Relaxed surfaces of Zn3Si2O7 (C2221)

Miller indices refer to the conventional cell with roughly a = 28.4 Å, b = 4.5 Å, c = 4.5 Å. A slab's termination, or an adsorbate's site, needn't be the most stable one. Unless it was free, the lattice is the bulk crystal's, which may come from another functional.

A (310) slab (42 O, 12 Si and 18 Zn atoms), relaxed in r2SCAN:
72
Lattice="4.5556 0 0 0 15.342 0 0 0 25.9412" pbc="T T F"
O 3.675 5.054 6.858
O 1.218 0.618 7.37
Zn 2.444 3.857 7.595
O 3.46 11.471 7.628
O 1.137 6.647 7.936
Zn 0.142 14.587 7.954
Si 4.548 5.479 8.124
O 3.197 2.189 8.205
Zn 2.358 10.101 8.166
Si 2.233 0.927 8.567
O 3.108 8.407 8.608
O 0.917 12.946 8.555
O 0.862 4.184 8.652
Si 4.461 11.704 8.854
Si 2.269 7.075 9.037
O 3.125 14.94 8.957
O 0.773 10.341 9.175
O 3.441 5.954 9.28
Zn 0.04 2.634 9.509
O 1.406 1.299 9.942
Zn 2.272 13.435 9.895
Zn 4.534 8.747 10.007
O 3.623 12.056 10.227
O 1.426 7.441 10.383
O 3.727 2.847 11.231
O 1.349 13.622 11.619
Zn 2.315 1.487 11.652
O 3.659 8.993 11.741
Zn 0.012 12.21 11.921
Zn 2.288 7.624 12.113
O 1.179 4.365 12.289
O 3.205 15.284 12.485
Si 0.037 3.215 12.553
O 0.947 10.656 12.667
O 3.174 6.114 12.928
Si 2.291 13.999 12.897
O 0.896 1.915 13.014
Si 0.013 9.372 13.044
O 3.225 12.715 13.274
Si 2.315 4.815 13.388
O 0.927 8.087 13.456
O 3.457 3.664 13.653
Zn 0.01 0.405 13.828
Zn 2.29 11.161 14.02
O 1.381 14.378 14.2
Zn 0.037 6.542 14.289
O 3.627 9.75 14.322
O 1.449 5.182 14.71
O 3.704 0.588 15.559
O 1.345 11.316 15.714
Zn 2.256 14.625 15.934
O 3.684 6.73 15.999
Zn 4.55 9.936 16.046
Zn 2.318 5.395 16.432
O 1.163 2.075 16.661
O 3.051 13.031 16.766
Si 4.547 0.954 16.904
O 0.847 8.432 16.984
Si 2.183 11.667 17.087
O 3.14 3.845 17.289
O 0.83 14.964 17.333
Si 4.511 7.102 17.374
O 3.195 10.426 17.386
O 0.919 5.84 17.736
Si 2.27 2.55 17.817
Zn 0.081 13.271 17.776
O 3.414 1.383 18.005
Zn 2.42 8.785 17.987
Zn 0.167 4.172 18.346
O 1.182 11.9 18.313
O 3.495 7.412 18.571
O 1.397 2.975 19.083
